Relaxed structures: Fm-3m BaF2(111) on P-3m1 ZrSe2(0001)

3 cells of BaF2(111) on 4 of ZrSe2(0001), with [11-2] along [11-20]; the film is strained by +0.7% and +0.7% in the plane and −0.5% along its normal. The learned potential PET-MAD placed the film on the substrate, for up to three pairs of terminations. DFT then relaxed up to 6 Å on each side of the interface, with the rest of the substrate held and the rest of the film rigid, and the same atoms of each slab alone.

The interface (18 Ba, 36 F, 32 Se and 16 Zr atoms), relaxed in r2SCAN+rVV10:
102
Lattice="7.5918 0 0 -3.7959 6.5747 0 0 0 57.6" pbc="T T F"
Se 1.899 1.095 6.982
Se 5.695 1.095 6.982
Se 0.001 4.383 6.982
Se 3.797 4.383 6.982
Zr 1.893 3.279 8.544
Zr 5.689 3.279 8.544
Zr -0.005 6.566 8.544
Zr 3.791 6.566 8.544
Se -0.002 2.193 10.102
Se 3.794 2.193 10.102
Se -1.899 5.48 10.102
Se 1.897 5.48 10.102
Se 1.898 1.096 13.12
Se 5.694 1.096 13.12
Se 0 4.383 13.12
Se 3.796 4.383 13.12
Zr 0 0 14.688
Zr 3.796 0 14.688
Zr -1.898 3.287 14.688
Zr 1.898 3.287 14.688
Se 0 2.192 16.256
Se 3.796 2.192 16.256
Se -1.898 5.479 16.256
Se 1.898 5.479 16.256
Se 1.898 1.096 19.313
Se 5.694 1.096 19.313
Se 0 4.383 19.313
Se 3.796 4.383 19.313
Zr 0 0 20.881
Zr 3.796 0 20.881
Zr -1.898 3.287 20.881
Zr 1.898 3.287 20.881
Se 0 2.192 22.448
Se 3.796 2.192 22.448
Se -1.898 5.479 22.448
Se 1.898 5.479 22.448
Se 1.893 1.101 25.465
Se 5.687 1.103 25.469
Se -0.005 4.398 25.464
Se 3.792 4.396 25.462
Zr -0.004 0.014 27.03
Zr 3.787 0.008 27.031
Zr -1.903 3.298 27.032
Zr 1.895 3.294 27.023
Se -0.001 2.208 28.581
Se 3.794 2.2 28.589
Se -1.91 5.489 28.605
Se 1.892 5.485 28.59
F -0.209 1.231 31.416
F 3.59 3.474 31.389
F -0.187 5.64 31.366
Ba 2.333 1.253 32.142
Ba -1.466 3.454 32.142
Ba 2.328 5.637 32.179
F 4.851 1.268 33.035
F 1.059 3.438 33.035
F -2.715 5.638 33.039
F 2.331 1.257 34.766
F -1.466 3.449 34.766
F 2.328 5.639 34.793
Ba 4.859 1.261 35.672
Ba 1.062 3.444 35.672
Ba -2.728 5.64 35.673
F -0.201 1.257 36.547
F 3.595 3.448 36.547
F -0.201 5.64 36.547
F 4.861 1.259 38.333
F 1.065 3.45 38.333
F -2.731 5.642 38.333
Ba -0.2 1.258 39.209
Ba 3.596 3.45 39.209
Ba -0.2 5.641 39.209
F 2.33 1.257 40.084
F -1.466 3.448 40.084
F 2.33 5.64 40.084
F -0.2 1.259 41.869
F 3.596 3.45 41.869
F -0.2 5.642 41.869
Ba 2.33 1.258 42.745
Ba -1.466 3.45 42.745
Ba 2.33 5.641 42.745
F 4.86 1.257 43.621
F 1.064 3.448 43.621
F -2.732 5.64 43.621
F 2.331 1.259 45.406
F -1.465 3.45 45.406
F 2.331 5.642 45.406
Ba 4.856 1.258 46.293
Ba 1.06 3.449 46.293
Ba -2.736 5.641 46.293
F -0.2 1.258 47.189
F 3.595 3.45 47.189
F -0.2 5.641 47.189
F 4.861 1.253 48.933
F 1.065 3.445 48.933
F -2.731 5.636 48.933
Ba -0.203 1.251 49.825
Ba 3.592 3.443 49.825
Ba -0.203 5.634 49.825
F 2.331 1.253 50.63
F -1.465 3.444 50.63
F 2.331 5.636 50.63

The strained slab of Fm-3m BaF2(111) alone (18 Ba and 36 F atoms), relaxed in r2SCAN+rVV10:
54
Lattice="7.5918 0 0 -3.7959 6.5747 0 0 0 33.6" pbc="T T F"
F -0.201 1.261 7.149
F 3.595 3.454 7.152
F -0.202 5.644 7.152
Ba 2.329 1.259 7.954
Ba -1.466 3.452 7.955
Ba 2.328 5.642 7.954
F 4.859 1.259 8.846
F 1.061 3.451 8.843
F -2.731 5.644 8.845
F 2.327 1.263 10.587
F -1.467 3.454 10.59
F 2.329 5.644 10.586
Ba 4.859 1.26 11.483
Ba 1.063 3.452 11.483
Ba -2.733 5.643 11.482
F -0.202 1.26 12.368
F 3.594 3.451 12.368
F -0.202 5.643 12.368
F 4.86 1.262 14.153
F 1.064 3.453 14.153
F -2.732 5.645 14.153
Ba -0.202 1.261 15.029
Ba 3.594 3.453 15.029
Ba -0.202 5.644 15.029
F 2.328 1.26 15.905
F -1.468 3.451 15.905
F 2.328 5.643 15.905
F -0.201 1.262 17.69
F 3.595 3.453 17.69
F -0.201 5.645 17.69
Ba 2.329 1.261 18.566
Ba -1.467 3.453 18.566
Ba 2.329 5.644 18.566
F 4.859 1.26 19.441
F 1.063 3.451 19.441
F -2.733 5.643 19.441
F 2.329 1.262 21.227
F -1.467 3.453 21.227
F 2.329 5.645 21.227
Ba 4.855 1.261 22.114
Ba 1.059 3.452 22.114
Ba -2.737 5.644 22.114
F -0.202 1.261 23.009
F 3.594 3.453 23.009
F -0.202 5.644 23.009
F 4.859 1.256 24.754
F 1.063 3.448 24.754
F -2.733 5.64 24.754
Ba -0.205 1.254 25.646
Ba 3.591 3.446 25.646
Ba -0.205 5.637 25.646
F 2.329 1.256 26.451
F -1.467 3.447 26.451
F 2.329 5.639 26.451
